Relaxed structures: Zr(0001) on LiF(110) (rock salt structure)

The metal film is strained to fit the substrate, and the learned potential PET-MAD placed it. DFT then relaxed the substrate's upper half and the film's two nearest planes, with the rest of the film rigid.

The interface (36 F, 36 Li and 28 Zr atoms), relaxed in r2SCAN+rVV10:
100
Lattice="-5.619 0 0 -2.8095 -11.9197 0 0 0 28.2788" pbc="T T F"
F -5.622 -9.932 5.5
F -2.813 -9.932 5.5
F -5.622 -5.959 5.5
F -2.813 -5.959 5.5
F -5.622 -1.986 5.5
F -2.813 -1.986 5.5
Li -5.62 -7.953 5.62
Li -2.81 -7.953 5.62
Li -5.62 -3.98 5.62
Li -2.81 -3.98 5.62
Li -5.62 -0.006 5.62
Li -2.81 -0.006 5.62
Li -7.028 -9.935 6.802
Li -4.218 -9.935 6.802
Li -4.218 -5.962 6.802
Li -1.409 -5.962 6.802
Li -4.218 -1.989 6.802
Li -1.409 -1.989 6.802
F -7.026 -11.918 6.854
F -4.217 -11.918 6.854
F -7.026 -7.945 6.854
F -4.217 -7.945 6.854
F -4.217 -3.972 6.854
F -1.407 -3.972 6.854
F -5.619 -9.933 8.313
F -2.809 -9.933 8.313
Li -5.619 -7.947 8.313
Li -2.809 -7.947 8.313
F -5.619 -5.96 8.313
F -2.809 -5.96 8.313
Li -5.619 -3.973 8.313
Li -2.81 -3.973 8.313
F -5.619 -1.987 8.313
F -2.809 -1.987 8.313
Li -2.809 0 8.313
Li 0 0 8.313
Li -4.211 -1.987 9.636
F -4.21 -11.905 9.714
Li -7.018 -9.932 9.683
Li -4.206 -9.922 9.677
F -7.018 -7.947 9.741
F -4.209 -7.947 9.741
Li -7.015 -5.972 9.676
Li -4.208 -5.962 9.682
F -4.209 -3.974 9.659
F -1.401 -3.989 9.714
Li -1.4 -1.987 9.651
F -4.209 0 9.658
F -5.623 -9.944 11.143
F -2.78 -9.945 11.145
F -2.814 -5.951 11.142
F -5.59 -5.95 11.144
Li -5.566 -3.956 11.114
Li -2.82 -3.949 11.113
F -5.63 -1.988 11.051
F -2.787 -1.988 11.064
Li -5.565 -0.02 11.114
Li -2.819 -0.026 11.112
Li -5.594 -7.947 11.212
Li -2.785 -7.949 11.212
Li -4.254 -1.988 12.325
Li -4.234 -10.095 12.399
Li -1.426 -5.799 12.398
F -4.174 -3.933 12.372
Li -1.426 -1.988 12.351
F -4.173 -0.044 12.37
Li -7.022 -10.068 12.482
Li -4.212 -5.829 12.479
F -4.149 -8.188 12.598
F -6.96 -7.707 12.597
F -1.3 -3.91 12.555
F -1.298 -0.066 12.556
Zr -4.087 -8.45 14.846
Zr -6.899 -7.441 14.843
Zr -1.076 -3.63 14.844
Zr -1.072 -0.351 14.844
Zr -3.765 -1.976 15.243
Zr -3.571 -5.404 15.447
Zr -6.369 -10.491 15.452
Zr -2.977 -10.483 17.43
Zr -5.785 -5.41 17.432
Zr -5.588 -1.985 17.5
Zr -5.505 -8.597 17.637
Zr -2.694 -7.293 17.637
Zr -2.742 -3.588 17.615
Zr -2.741 -0.38 17.623
Zr -6.357 -10.497 20.125
Zr -3.547 -8.795 20.125
Zr -6.357 -7.092 20.125
Zr -3.547 -5.389 20.125
Zr -6.357 -3.686 20.125
Zr -3.547 -1.983 20.125
Zr -0.738 -0.281 20.125
Zr -2.611 -10.498 22.694
Zr -5.421 -8.795 22.694
Zr -2.611 -7.092 22.694
Zr -5.421 -5.389 22.694
Zr -2.611 -3.686 22.694
Zr -5.42 -1.983 22.694
Zr -2.611 -0.281 22.694

The strained film alone (28 Zr atoms), relaxed in r2SCAN+rVV10:
28
Lattice="-5.619 0 0 -2.8095 -11.9197 0 0 0 28.2788" pbc="T T F"
Zr -3.645 -8.791 15.144
Zr -6.456 -7.128 15.122
Zr -3.641 -5.415 15.146
Zr -6.443 -10.499 15.152
Zr -6.448 -3.723 15.172
Zr -3.625 -1.999 15.177
Zr -0.835 -0.284 15.165
Zr -2.823 -10.465 17.504
Zr -5.613 -8.789 17.515
Zr -2.799 -7.107 17.514
Zr -5.614 -5.427 17.522
Zr -2.828 -3.714 17.517
Zr -5.632 -1.99 17.519
Zr -2.833 -0.272 17.52
Zr -6.357 -10.497 20.125
Zr -3.547 -8.795 20.125
Zr -6.357 -7.092 20.125
Zr -3.547 -5.389 20.125
Zr -6.357 -3.686 20.125
Zr -3.547 -1.983 20.125
Zr -0.738 -0.281 20.125
Zr -2.611 -10.498 22.694
Zr -5.421 -8.795 22.694
Zr -2.611 -7.092 22.694
Zr -5.421 -5.389 22.694
Zr -2.611 -3.686 22.694
Zr -5.42 -1.983 22.694
Zr -2.611 -0.281 22.694

The substrate's slab alone (36 F and 36 Li atoms), relaxed in r2SCAN+rVV10:
72
Lattice="-5.619 0 0 -2.8095 -11.9197 0 0 0 28.2788" pbc="T T F"
F -5.622 -9.932 5.5
F -2.813 -9.932 5.5
F -5.622 -5.959 5.5
F -2.813 -5.959 5.5
F -5.622 -1.986 5.5
F -2.813 -1.986 5.5
Li -5.62 -7.953 5.62
Li -2.81 -7.953 5.62
Li -5.62 -3.98 5.62
Li -2.81 -3.98 5.62
Li -5.62 -0.006 5.62
Li -2.81 -0.006 5.62
Li -7.028 -9.935 6.802
Li -4.218 -9.935 6.802
Li -4.218 -5.962 6.802
Li -1.409 -5.962 6.802
Li -4.218 -1.989 6.802
Li -1.409 -1.989 6.802
F -7.026 -11.918 6.854
F -4.217 -11.918 6.854
F -7.026 -7.945 6.854
F -4.217 -7.945 6.854
F -4.217 -3.972 6.854
F -1.407 -3.972 6.854
F -5.619 -9.933 8.313
F -2.809 -9.933 8.313
Li -5.619 -7.947 8.313
Li -2.809 -7.947 8.313
F -5.619 -5.96 8.313
F -2.809 -5.96 8.313
Li -5.619 -3.973 8.313
Li -2.81 -3.973 8.313
F -5.619 -1.987 8.313
F -2.809 -1.987 8.313
Li -2.809 0 8.313
Li 0 0 8.313
Li -7.026 -9.933 9.657
Li -4.216 -9.933 9.657
F -7.026 -7.947 9.681
F -4.216 -7.947 9.681
Li -4.216 -5.96 9.657
Li -1.407 -5.96 9.657
F -4.216 -3.973 9.681
F -1.407 -3.973 9.681
Li -4.216 -1.987 9.657
Li -1.407 -1.987 9.657
F -4.216 0 9.681
F -1.407 0 9.681
F -5.622 -9.933 11.12
F -2.812 -9.933 11.12
F -5.622 -5.96 11.12
F -2.812 -5.96 11.12
F -5.622 -1.987 11.12
F -2.812 -1.987 11.12
Li -5.622 -7.947 11.184
Li -2.812 -7.947 11.184
Li -5.622 -3.974 11.184
Li -2.812 -3.974 11.184
Li -2.812 0 11.184
Li -0.003 0 11.184
Li -7.027 -9.934 12.353
Li -4.217 -9.934 12.353
Li -4.217 -5.96 12.353
Li -1.408 -5.96 12.353
Li -4.217 -1.987 12.353
Li -1.408 -1.987 12.353
F -7.027 -7.947 12.469
F -4.218 -7.947 12.469
F -4.217 -3.974 12.469
F -1.408 -3.974 12.469
F -4.217 -0.001 12.469
F -1.408 -0.001 12.469

The strained film alone (28 Zr atoms), relaxed in r2SCAN+rVV10:
28
Lattice="-5.619 0 0 -2.8095 -11.9197 0 0 0 28.2788" pbc="T T F"
Zr -6.509 -10.256 14.922
Zr -3.7 -8.553 14.922
Zr -6.509 -6.85 14.922
Zr -3.7 -5.148 14.922
Zr -0.89 -3.445 14.922
Zr -3.7 -1.742 14.922
Zr -0.89 -0.039 14.922
Zr -2.873 -10.255 17.288
Zr -5.682 -8.552 17.288
Zr -2.873 -6.849 17.288
Zr -5.682 -5.146 17.288
Zr -2.873 -3.443 17.288
Zr -5.682 -1.741 17.288
Zr -2.873 -0.038 17.288
Zr -6.465 -10.249 19.899
Zr -3.655 -8.547 19.899
Zr -6.465 -6.844 19.899
Zr -3.656 -5.141 19.899
Zr -0.846 -3.438 19.899
Zr -3.655 -1.735 19.899
Zr -0.846 -0.033 19.899
Zr -2.719 -10.249 22.468
Zr -5.529 -8.547 22.468
Zr -2.719 -6.844 22.468
Zr -5.529 -5.141 22.468
Zr -2.719 -3.438 22.468
Zr -5.529 -1.736 22.468
Zr -2.719 -0.033 22.468
